Relaxed structures from a DFT study of Pt(MeCp)Me3 adsorbed on hydroxylated rutile SnO2(110), with 4.7 terminal OH and 4.7 bridging OH per nm²

They can include metastable forms and reference structures, such as a clean host or a free molecule. Learned potentials proposed many of the starting structures, and made any amorphous part.

A slab (C9H40O108PtSn48), relaxed in r2SCAN+rVV10 with the first 90 atoms held:
206
Lattice="11.7086 0 0 4.0184 10.9974 0 0 0 36" pbc="T T F"
H 0.828 0.143 5.003
H 3.453 1.976 5.006
H 6.062 3.806 5
H 8.692 5.643 5.003
H 11.317 7.475 5.007
H 13.927 9.304 5.001
O 2.922 1.295 5.444
O 5.537 3.125 5.444
O 8.164 4.962 5.444
O 10.786 6.794 5.445
O 13.402 8.622 5.445
O 4.319 10.459 5.444
H 6.565 1.755 5.693
H 9.187 3.588 5.692
H 11.807 5.422 5.694
H 2.718 7.256 5.695
H 5.341 9.089 5.694
H 7.963 10.921 5.693
O 7.095 1.01 6.107
O 9.716 2.843 6.107
O 12.337 4.676 6.109
O 3.249 6.51 6.108
O 5.871 8.343 6.108
O 8.492 10.176 6.108
O 9.669 0.12 7.24
O 12.29 1.953 7.241
O 3.202 3.786 7.242
O 5.824 5.619 7.24
O 8.445 7.452 7.241
O 11.066 9.284 7.242
Sn 2.659 1.777 7.392
Sn 5.279 3.61 7.392
Sn 7.901 5.443 7.391
Sn 10.522 7.275 7.392
Sn 13.143 9.109 7.392
Sn 4.056 10.942 7.392
Sn 8.5 1.793 7.465
Sn 11.122 3.626 7.466
Sn 2.034 5.459 7.466
Sn 4.655 7.292 7.465
Sn 7.277 9.125 7.465
Sn 9.898 10.958 7.466
O 4.719 1.633 7.638
O 7.339 3.466 7.635
O 9.961 5.299 7.638
O 12.582 7.132 7.638
O 3.494 8.965 7.635
O 6.116 10.798 7.637
O 7.262 0.776 8.745
O 9.883 2.609 8.745
O 12.504 4.442 8.746
O 3.417 6.274 8.745
O 6.038 8.107 8.745
O 8.659 9.94 8.746
O 11.658 0.071 9.449
O 2.571 1.904 9.449
O 5.192 3.738 9.449
O 7.813 5.571 9.449
O 10.434 7.403 9.45
O 13.056 9.236 9.45
Sn 1.314 0.911 10.747
O 5.114 1.058 10.712
Sn 3.936 2.744 10.747
O 7.735 2.891 10.712
Sn 6.556 4.577 10.747
O 10.356 4.724 10.713
Sn 9.178 6.41 10.747
O 12.977 6.557 10.713
Sn 11.799 8.243 10.747
O 3.89 8.39 10.713
Sn 14.42 10.076 10.748
O 6.511 10.223 10.714
Sn 7.173 0.904 10.802
Sn 9.794 2.737 10.802
Sn 12.415 4.57 10.802
Sn 3.328 6.403 10.802
Sn 5.949 8.236 10.802
Sn 8.57 10.069 10.803
O 9.226 0.759 10.857
O 11.847 2.592 10.857
O 2.76 4.425 10.857
O 5.381 6.258 10.858
O 8.002 8.091 10.858
O 10.623 9.924 10.857
O 2.657 1.782 12.054
O 5.278 3.615 12.054
O 7.899 5.448 12.054
O 10.52 7.28 12.055
O 13.141 9.114 12.055
O 4.054 10.947 12.054
O 7.122 0.977 12.848
O 9.742 2.809 12.847
O 12.366 4.643 12.847
O 3.279 6.476 12.849
O 5.899 8.309 12.849
O 8.52 10.141 12.85
O 9.642 0.165 14.044
O 12.262 1.998 14.044
O 3.175 3.832 14.043
O 5.796 5.664 14.044
O 8.417 7.497 14.045
O 11.04 9.33 14.045
Sn 11.694 0.02 14.102
Sn 2.607 1.853 14.1
Sn 5.228 3.686 14.099
Sn 7.85 5.519 14.098
Sn 10.471 7.352 14.099
Sn 13.092 9.185 14.101
Sn 5.844 0.013 14.156
O 4.666 1.7 14.191
Sn 8.465 1.846 14.154
O 7.287 3.532 14.192
Sn 11.087 3.679 14.151
O 9.908 5.365 14.19
Sn 13.709 5.513 14.154
O 12.531 7.198 14.189
Sn 4.622 7.346 14.155
O 3.443 9.031 14.193
Sn 7.241 9.178 14.159
O 6.063 10.864 14.192
O 9.834 2.681 15.449
O 12.453 4.515 15.448
O 7.21 0.851 15.454
O 3.368 6.351 15.456
O 5.984 8.181 15.457
O 8.607 10.018 15.455
O 11.605 0.146 16.16
O 2.52 1.98 16.156
O 5.136 3.816 16.155
O 7.759 5.649 16.154
O 10.383 7.481 16.154
O 13.007 9.311 16.159
O 5.065 1.124 17.269
O 7.686 2.954 17.263
O 10.301 4.786 17.254
O 12.924 6.621 17.251
O 3.843 8.452 17.287
O 6.458 10.286 17.26
Sn 1.282 0.961 17.438
Sn 3.901 2.795 17.437
Sn 6.525 4.626 17.426
Sn 9.145 6.462 17.432
Sn 11.764 8.294 17.436
Sn 14.387 10.125 17.442
Sn 7.123 0.978 17.512
Sn 9.748 2.808 17.504
Sn 12.361 4.646 17.501
Sn 3.274 6.476 17.513
Sn 5.902 8.309 17.517
Sn 8.519 10.144 17.513
O 9.2 0.801 17.665
O 11.824 2.638 17.66
O 2.73 4.467 17.664
O 5.355 6.3 17.686
O 7.978 8.133 17.656
O 10.597 9.969 17.664
O 2.687 1.744 18.794
O 5.311 3.581 18.791
O 7.93 5.407 18.792
O 10.546 7.243 18.791
O 13.17 9.071 18.797
O 4.083 10.912 18.799
H 3.22 1.001 19.213
H 5.842 2.833 19.203
H 8.462 4.659 19.198
H 11.077 6.49 19.199
H 13.695 8.318 19.206
H 4.613 10.173 19.221
O 12.088 5.16 19.439
O 6.869 1.477 19.46
O 9.495 3.286 19.452
O 2.977 6.932 19.461
O 5.691 8.825 19.464
O 8.256 10.627 19.458
H 6.332 0.815 19.919
H 8.972 2.599 19.89
H 11.627 4.458 19.919
H 2.428 6.245 19.871
H 7.707 9.956 19.889
H 5.288 8.119 19.988
H 5.515 5.767 20.392
H 2.739 4.129 20.562
H 4.54 2.275 21.064
H 7.262 3.621 21.127
C 5.494 5.814 21.471
C 2.498 4.026 21.623
H 8.389 4.877 21.646
H 2.072 3.035 21.783
H 1.767 4.783 21.914
H 3.758 7.166 21.886
C 7.534 4.274 21.96
C 4.629 2.36 22.15
C 4.567 6.563 22.268
C 6.393 5.144 22.356
H 5.651 2.118 22.452
H 3.942 1.65 22.612
Pt 4.228 4.301 22.698
H 7.855 3.643 22.79
C 4.873 6.336 23.628
C 6.001 5.452 23.687
H 2.505 2.713 23.965
C 3.182 3.504 24.285
H 4.349 6.752 24.475
H 6.492 5.101 24.582
H 2.599 4.298 24.754
H 3.889 3.095 25.008

A slab (C9H40O108PtSn48), relaxed in r2SCAN+rVV10 with the first 90 atoms held:
206
Lattice="11.7086 0 0 4.0184 10.9974 0 0 0 36" pbc="T T F"
H 0.828 0.143 5.003
H 3.453 1.976 5.006
H 6.062 3.806 5
H 8.692 5.643 5.003
H 11.317 7.475 5.007
H 13.927 9.304 5.001
O 2.922 1.295 5.444
O 5.537 3.125 5.444
O 8.164 4.962 5.444
O 10.786 6.794 5.445
O 13.402 8.622 5.445
O 4.319 10.459 5.444
H 6.565 1.755 5.693
H 9.187 3.588 5.692
H 11.807 5.422 5.694
H 2.718 7.256 5.695
H 5.341 9.089 5.694
H 7.963 10.921 5.693
O 7.095 1.01 6.107
O 9.716 2.843 6.107
O 12.337 4.676 6.109
O 3.249 6.51 6.108
O 5.871 8.343 6.108
O 8.492 10.176 6.108
O 9.669 0.12 7.24
O 12.29 1.953 7.241
O 3.202 3.786 7.242
O 5.824 5.619 7.24
O 8.445 7.452 7.241
O 11.066 9.284 7.242
Sn 2.659 1.777 7.392
Sn 5.279 3.61 7.392
Sn 7.901 5.443 7.391
Sn 10.522 7.275 7.392
Sn 13.143 9.109 7.392
Sn 4.056 10.942 7.392
Sn 8.5 1.793 7.465
Sn 11.122 3.626 7.466
Sn 2.034 5.459 7.466
Sn 4.655 7.292 7.465
Sn 7.277 9.125 7.465
Sn 9.898 10.958 7.466
O 4.719 1.633 7.638
O 7.339 3.466 7.635
O 9.961 5.299 7.638
O 12.582 7.132 7.638
O 3.494 8.965 7.635
O 6.116 10.798 7.637
O 7.262 0.776 8.745
O 9.883 2.609 8.745
O 12.504 4.442 8.746
O 3.417 6.274 8.745
O 6.038 8.107 8.745
O 8.659 9.94 8.746
O 11.658 0.071 9.449
O 2.571 1.904 9.449
O 5.192 3.738 9.449
O 7.813 5.571 9.449
O 10.434 7.403 9.45
O 13.056 9.236 9.45
Sn 1.314 0.911 10.747
O 5.114 1.058 10.712
Sn 3.936 2.744 10.747
O 7.735 2.891 10.712
Sn 6.556 4.577 10.747
O 10.356 4.724 10.713
Sn 9.178 6.41 10.747
O 12.977 6.557 10.713
Sn 11.799 8.243 10.747
O 3.89 8.39 10.713
Sn 14.42 10.076 10.748
O 6.511 10.223 10.714
Sn 7.173 0.904 10.802
Sn 9.794 2.737 10.802
Sn 12.415 4.57 10.802
Sn 3.328 6.403 10.802
Sn 5.949 8.236 10.802
Sn 8.57 10.069 10.803
O 9.226 0.759 10.857
O 11.847 2.592 10.857
O 2.76 4.425 10.857
O 5.381 6.258 10.858
O 8.002 8.091 10.858
O 10.623 9.924 10.857
O 2.657 1.782 12.054
O 5.278 3.615 12.054
O 7.899 5.448 12.054
O 10.52 7.28 12.055
O 13.141 9.114 12.055
O 4.054 10.947 12.054
O 7.124 0.976 12.848
O 9.744 2.809 12.848
O 12.366 4.641 12.848
O 3.279 6.474 12.849
O 5.9 8.307 12.849
O 8.521 10.14 12.848
O 9.643 0.164 14.044
O 12.262 1.996 14.044
O 3.178 3.831 14.046
O 5.798 5.663 14.043
O 8.418 7.495 14.046
O 11.041 9.329 14.046
Sn 11.696 0.018 14.101
Sn 2.607 1.852 14.097
Sn 5.231 3.686 14.099
Sn 7.851 5.517 14.1
Sn 10.472 7.351 14.1
Sn 13.094 9.184 14.101
Sn 5.846 0.013 14.154
O 4.668 1.699 14.191
Sn 8.468 1.845 14.155
O 7.289 3.531 14.191
Sn 11.087 3.677 14.154
O 9.91 5.364 14.191
Sn 13.71 5.512 14.155
O 12.531 7.197 14.189
Sn 4.623 7.344 14.155
O 3.444 9.029 14.192
Sn 7.242 9.177 14.157
O 6.064 10.862 14.189
O 12.456 4.511 15.449
O 7.213 0.851 15.453
O 9.83 2.685 15.456
O 3.368 6.351 15.456
O 5.985 8.18 15.457
O 8.611 10.014 15.45
O 11.606 0.141 16.159
O 2.518 1.979 16.151
O 5.146 3.817 16.155
O 7.761 5.641 16.158
O 10.385 7.477 16.155
O 13.011 9.31 16.158
O 12.922 6.614 17.247
O 5.066 1.119 17.257
O 7.686 2.952 17.285
O 10.31 4.786 17.267
O 3.847 8.451 17.292
O 6.463 10.287 17.251
Sn 1.283 0.958 17.434
Sn 3.905 2.789 17.421
Sn 6.526 4.627 17.442
Sn 9.148 6.458 17.433
Sn 11.768 8.291 17.433
Sn 14.389 10.124 17.445
Sn 7.126 0.972 17.508
Sn 9.748 2.808 17.516
Sn 12.368 4.639 17.503
Sn 3.276 6.476 17.513
Sn 5.905 8.309 17.517
Sn 8.521 10.141 17.507
O 9.203 0.8 17.667
O 11.826 2.632 17.657
O 2.738 4.462 17.663
O 5.354 6.301 17.683
O 7.983 8.132 17.652
O 10.597 9.962 17.66
O 2.692 1.744 18.788
O 5.303 3.571 18.788
O 7.931 5.417 18.795
O 10.554 7.241 18.795
O 13.17 9.069 18.795
O 4.087 10.911 18.799
H 3.221 0.993 19.197
H 5.825 2.827 19.209
H 8.456 4.68 19.226
H 11.083 6.499 19.209
H 13.698 8.312 19.201
H 4.616 10.173 19.224
O 6.846 1.424 19.459
O 9.524 3.311 19.461
O 12.132 5.118 19.46
O 2.931 6.918 19.456
O 5.712 8.849 19.457
O 8.248 10.623 19.457
H 2.31 6.263 19.812
H 6.331 0.723 19.882
H 9.02 2.642 19.945
H 11.601 4.438 19.899
H 7.668 9.958 19.862
H 5.388 8.126 20.013
H 5.607 6.059 20.44
H 3.121 4.088 20.479
H 7.055 3.323 21.038
H 4.492 1.925 21.276
C 3.351 3.826 21.501
C 5.657 6.293 21.506
H 7.806 4.809 21.676
H 6.63 6.725 21.74
H 4.867 7.004 21.768
C 4.069 2.681 21.922
C 7.175 3.954 21.921
H 2.532 6.573 22.004
H 12.819 5.608 22.389
Pt 5.304 4.553 22.548
H 7.655 3.372 22.71
C 2.965 4.576 22.668
C 2.14 5.819 22.69
C 4.158 2.703 23.348
H 13.827 6.253 23.689
C 3.465 3.869 23.792
H 7.318 5.802 23.757
H 4.619 1.953 23.972
C 6.331 5.471 24.079
H 5.76 6.336 24.422
H 3.358 4.186 24.82
H 6.444 4.758 24.897

A slab (C9H40O108PtSn48), relaxed in r2SCAN+rVV10 with the first 90 atoms held:
206
Lattice="11.7086 0 0 4.0184 10.9974 0 0 0 36" pbc="T T F"
H 0.828 0.143 5.003
H 3.453 1.976 5.006
H 6.062 3.806 5
H 8.692 5.643 5.003
H 11.317 7.475 5.007
H 13.927 9.304 5.001
O 2.922 1.295 5.444
O 5.537 3.125 5.444
O 8.164 4.962 5.444
O 10.786 6.794 5.445
O 13.402 8.622 5.445
O 4.319 10.459 5.444
H 6.565 1.755 5.693
H 9.187 3.588 5.692
H 11.807 5.422 5.694
H 2.718 7.256 5.695
H 5.341 9.089 5.694
H 7.963 10.921 5.693
O 7.095 1.01 6.107
O 9.716 2.843 6.107
O 12.337 4.676 6.109
O 3.249 6.51 6.108
O 5.871 8.343 6.108
O 8.492 10.176 6.108
O 9.669 0.12 7.24
O 12.29 1.953 7.241
O 3.202 3.786 7.242
O 5.824 5.619 7.24
O 8.445 7.452 7.241
O 11.066 9.284 7.242
Sn 2.659 1.777 7.392
Sn 5.279 3.61 7.392
Sn 7.901 5.443 7.391
Sn 10.522 7.275 7.392
Sn 13.143 9.109 7.392
Sn 4.056 10.942 7.392
Sn 8.5 1.793 7.465
Sn 11.122 3.626 7.466
Sn 2.034 5.459 7.466
Sn 4.655 7.292 7.465
Sn 7.277 9.125 7.465
Sn 9.898 10.958 7.466
O 4.719 1.633 7.638
O 7.339 3.466 7.635
O 9.961 5.299 7.638
O 12.582 7.132 7.638
O 3.494 8.965 7.635
O 6.116 10.798 7.637
O 7.262 0.776 8.745
O 9.883 2.609 8.745
O 12.504 4.442 8.746
O 3.417 6.274 8.745
O 6.038 8.107 8.745
O 8.659 9.94 8.746
O 11.658 0.071 9.449
O 2.571 1.904 9.449
O 5.192 3.738 9.449
O 7.813 5.571 9.449
O 10.434 7.403 9.45
O 13.056 9.236 9.45
Sn 1.314 0.911 10.747
O 5.114 1.058 10.712
Sn 3.936 2.744 10.747
O 7.735 2.891 10.712
Sn 6.556 4.577 10.747
O 10.356 4.724 10.713
Sn 9.178 6.41 10.747
O 12.977 6.557 10.713
Sn 11.799 8.243 10.747
O 3.89 8.39 10.713
Sn 14.42 10.076 10.748
O 6.511 10.223 10.714
Sn 7.173 0.904 10.802
Sn 9.794 2.737 10.802
Sn 12.415 4.57 10.802
Sn 3.328 6.403 10.802
Sn 5.949 8.236 10.802
Sn 8.57 10.069 10.803
O 9.226 0.759 10.857
O 11.847 2.592 10.857
O 2.76 4.425 10.857
O 5.381 6.258 10.858
O 8.002 8.091 10.858
O 10.623 9.924 10.857
O 2.657 1.782 12.054
O 5.278 3.615 12.054
O 7.899 5.448 12.054
O 10.52 7.28 12.055
O 13.141 9.114 12.055
O 4.054 10.947 12.054
O 7.123 0.976 12.848
O 9.744 2.809 12.848
O 12.365 4.642 12.848
O 3.278 6.476 12.848
O 5.899 8.308 12.849
O 8.52 10.14 12.849
O 9.642 0.165 14.044
O 12.263 1.998 14.044
O 3.175 3.831 14.044
O 5.796 5.664 14.045
O 8.418 7.496 14.045
O 11.039 9.329 14.046
Sn 11.695 0.02 14.1
Sn 2.607 1.853 14.1
Sn 5.228 3.686 14.1
Sn 7.849 5.518 14.1
Sn 10.47 7.351 14.1
Sn 13.092 9.185 14.1
Sn 5.844 0.013 14.155
O 4.666 1.699 14.19
Sn 8.466 1.846 14.153
O 7.287 3.532 14.191
Sn 11.087 3.679 14.155
O 9.908 5.364 14.191
Sn 13.708 5.512 14.154
O 12.53 7.198 14.193
Sn 4.621 7.346 14.157
O 3.442 9.031 14.19
Sn 7.241 9.177 14.155
O 6.064 10.864 14.191
O 7.212 0.85 15.451
O 9.831 2.683 15.452
O 12.452 4.519 15.453
O 3.364 6.349 15.452
O 5.986 8.184 15.456
O 8.608 10.013 15.453
O 11.607 0.146 16.157
O 2.518 1.979 16.157
O 5.139 3.814 16.156
O 7.76 5.646 16.157
O 10.382 7.477 16.157
O 13.006 9.311 16.156
O 5.062 1.122 17.252
O 7.685 2.955 17.266
O 10.304 4.788 17.269
O 12.927 6.618 17.273
O 3.836 8.451 17.261
O 6.463 10.287 17.272
Sn 1.281 0.961 17.439
Sn 3.902 2.794 17.436
Sn 6.522 4.626 17.437
Sn 9.141 6.46 17.436
Sn 11.768 8.291 17.429
Sn 14.388 10.125 17.437
Sn 7.121 0.978 17.507
Sn 9.745 2.807 17.507
Sn 12.365 4.641 17.511
Sn 3.28 6.474 17.509
Sn 5.898 8.31 17.515
Sn 8.52 10.144 17.509
O 9.197 0.798 17.665
O 11.822 2.634 17.657
O 2.733 4.468 17.665
O 5.356 6.301 17.661
O 7.977 8.136 17.668
O 10.6 9.963 17.664
O 2.687 1.745 18.796
O 5.307 3.576 18.794
O 7.924 5.416 18.796
O 10.549 7.245 18.793
O 13.172 9.07 18.797
O 4.083 10.907 18.795
H 3.217 1 19.212
H 5.842 2.827 19.202
H 8.45 4.683 19.228
H 11.066 6.493 19.209
H 13.704 8.325 19.209
H 4.615 10.155 19.206
O 6.839 1.46 19.453
O 9.505 3.28 19.454
O 12.098 5.113 19.464
O 3.029 6.958 19.46
O 5.614 8.798 19.456
O 8.296 10.66 19.453
H 6.266 0.794 19.862
H 8.983 2.606 19.912
H 11.557 4.431 19.89
H 2.539 6.258 19.916
H 5.088 8.115 19.896
H 7.87 9.951 19.958
H 8.773 8 20.549
H 10.785 9.558 20.522
H 12.195 7.141 21.054
H 9.75 4.992 21.299
H 12.113 10.405 21.307
H 7.408 7.335 21.471
C 8.316 7.934 21.539
C 11.169 9.884 21.49
H 8.071 5.293 21.791
H 8.055 8.931 21.907
H 10.464 10.599 21.918
C 11.883 7.445 22.04
C 9.107 5.281 22.132
C 11.374 8.728 22.406
Pt 9.71 7.124 22.815
H 9.208 4.546 22.933
C 11.947 6.641 23.223
H 12.288 5.618 23.273
H 7.245 6.54 23.627
C 11.104 8.704 23.802
C 8.129 6.937 24.125
C 11.468 7.412 24.307
H 10.721 9.531 24.381
H 7.894 7.918 24.54
H 8.417 6.259 24.93
H 11.385 7.084 25.332

A slab (C9H40O108PtSn48), relaxed in r2SCAN+rVV10 with the first 90 atoms held:
206
Lattice="11.7086 0 0 4.0184 10.9974 0 0 0 36" pbc="T T F"
H 0.828 0.143 5.003
H 3.453 1.976 5.006
H 6.062 3.806 5
H 8.692 5.643 5.003
H 11.317 7.475 5.007
H 13.927 9.304 5.001
O 2.922 1.295 5.444
O 5.537 3.125 5.444
O 8.164 4.962 5.444
O 10.786 6.794 5.445
O 13.402 8.622 5.445
O 4.319 10.459 5.444
H 6.565 1.755 5.693
H 9.187 3.588 5.692
H 11.807 5.422 5.694
H 2.718 7.256 5.695
H 5.341 9.089 5.694
H 7.963 10.921 5.693
O 7.095 1.01 6.107
O 9.716 2.843 6.107
O 12.337 4.676 6.109
O 3.249 6.51 6.108
O 5.871 8.343 6.108
O 8.492 10.176 6.108
O 9.669 0.12 7.24
O 12.29 1.953 7.241
O 3.202 3.786 7.242
O 5.824 5.619 7.24
O 8.445 7.452 7.241
O 11.066 9.284 7.242
Sn 2.659 1.777 7.392
Sn 5.279 3.61 7.392
Sn 7.901 5.443 7.391
Sn 10.522 7.275 7.392
Sn 13.143 9.109 7.392
Sn 4.056 10.942 7.392
Sn 8.5 1.793 7.465
Sn 11.122 3.626 7.466
Sn 2.034 5.459 7.466
Sn 4.655 7.292 7.465
Sn 7.277 9.125 7.465
Sn 9.898 10.958 7.466
O 4.719 1.633 7.638
O 7.339 3.466 7.635
O 9.961 5.299 7.638
O 12.582 7.132 7.638
O 3.494 8.965 7.635
O 6.116 10.798 7.637
O 7.262 0.776 8.745
O 9.883 2.609 8.745
O 12.504 4.442 8.746
O 3.417 6.274 8.745
O 6.038 8.107 8.745
O 8.659 9.94 8.746
O 11.658 0.071 9.449
O 2.571 1.904 9.449
O 5.192 3.738 9.449
O 7.813 5.571 9.449
O 10.434 7.403 9.45
O 13.056 9.236 9.45
Sn 1.314 0.911 10.747
O 5.114 1.058 10.712
Sn 3.936 2.744 10.747
O 7.735 2.891 10.712
Sn 6.556 4.577 10.747
O 10.356 4.724 10.713
Sn 9.178 6.41 10.747
O 12.977 6.557 10.713
Sn 11.799 8.243 10.747
O 3.89 8.39 10.713
Sn 14.42 10.076 10.748
O 6.511 10.223 10.714
Sn 7.173 0.904 10.802
Sn 9.794 2.737 10.802
Sn 12.415 4.57 10.802
Sn 3.328 6.403 10.802
Sn 5.949 8.236 10.802
Sn 8.57 10.069 10.803
O 9.226 0.759 10.857
O 11.847 2.592 10.857
O 2.76 4.425 10.857
O 5.381 6.258 10.858
O 8.002 8.091 10.858
O 10.623 9.924 10.857
O 2.657 1.782 12.054
O 5.278 3.615 12.054
O 7.899 5.448 12.054
O 10.52 7.28 12.055
O 13.141 9.114 12.055
O 4.054 10.947 12.054
O 7.122 0.976 12.848
O 9.743 2.808 12.848
O 12.365 4.641 12.848
O 3.278 6.475 12.848
O 5.899 8.308 12.849
O 8.52 10.14 12.849
O 9.641 0.164 14.046
O 12.263 1.997 14.045
O 3.174 3.83 14.043
O 5.797 5.663 14.044
O 8.418 7.497 14.044
O 11.039 9.329 14.046
Sn 11.694 0.019 14.101
Sn 2.607 1.852 14.1
Sn 5.228 3.685 14.097
Sn 7.85 5.519 14.098
Sn 10.471 7.351 14.1
Sn 13.092 9.184 14.101
Sn 5.844 0.012 14.156
O 4.666 1.698 14.191
Sn 8.465 1.845 14.155
O 7.287 3.532 14.192
Sn 11.087 3.678 14.154
O 9.909 5.364 14.189
Sn 13.708 5.511 14.154
O 12.53 7.197 14.191
Sn 4.621 7.345 14.154
O 3.442 9.03 14.191
Sn 7.242 9.177 14.157
O 6.063 10.862 14.191
O 7.21 0.85 15.453
O 9.832 2.681 15.452
O 12.453 4.517 15.453
O 3.367 6.347 15.452
O 5.985 8.182 15.455
O 8.606 10.016 15.455
O 11.607 0.145 16.158
O 2.518 1.976 16.156
O 5.136 3.812 16.152
O 7.762 5.648 16.153
O 10.383 7.477 16.156
O 13.004 9.309 16.159
O 5.063 1.121 17.271
O 7.685 2.95 17.261
O 10.301 4.784 17.261
O 12.928 6.62 17.267
O 3.838 8.45 17.268
O 6.459 10.284 17.273
Sn 1.28 0.96 17.438
Sn 3.9 2.792 17.433
Sn 6.526 4.623 17.422
Sn 9.145 6.46 17.437
Sn 11.764 8.291 17.439
Sn 14.387 10.123 17.438
Sn 7.123 0.975 17.512
Sn 9.745 2.808 17.508
Sn 12.361 4.644 17.509
Sn 3.277 6.473 17.507
Sn 5.899 8.307 17.513
Sn 8.52 10.14 17.513
O 9.2 0.799 17.665
O 11.822 2.635 17.663
O 2.732 4.465 17.666
O 5.357 6.295 17.669
O 7.974 8.131 17.664
O 10.599 9.966 17.662
O 2.681 1.749 18.795
O 5.311 3.577 18.783
O 7.926 5.406 18.789
O 10.548 7.242 18.794
O 13.172 9.072 18.799
O 4.082 10.906 18.797
H 3.208 1.014 19.226
H 5.839 2.831 19.198
H 8.452 4.665 19.212
H 11.078 6.49 19.205
H 13.698 8.327 19.213
H 4.615 10.161 19.209
O 12.085 5.148 19.447
O 6.869 1.468 19.462
O 9.48 3.277 19.459
O 3.038 6.949 19.461
O 5.629 8.782 19.464
O 8.275 10.621 19.459
H 6.331 0.798 19.909
H 8.97 2.577 19.89
H 11.598 4.456 19.917
H 2.548 6.248 19.919
H 5.072 8.113 19.889
H 7.766 9.938 19.919
H 5.567 5.737 20.405
H 2.757 4.175 20.615
H 4.557 2.018 20.908
H 7.063 3.64 21.183
C 5.807 5.469 21.423
C 2.639 4.325 21.691
C 6.603 4.37 21.833
H 3.803 7.429 21.833
C 4.232 2.062 21.949
H 2.32 5.351 21.899
H 3.195 1.728 22.003
H 1.865 3.645 22.05
H 5.206 8.294 22.458
H 4.856 1.398 22.55
Pt 4.451 3.999 22.606
C 5.356 6.165 22.597
C 4.56 7.425 22.62
C 6.649 4.354 23.26
H 4.058 7.559 23.579
C 5.878 5.467 23.716
H 7.192 3.655 23.875
H 2.631 2.621 23.978
C 3.34 3.407 24.236
H 2.79 4.267 24.624
H 5.7 5.729 24.749
H 4.021 3.034 25.003
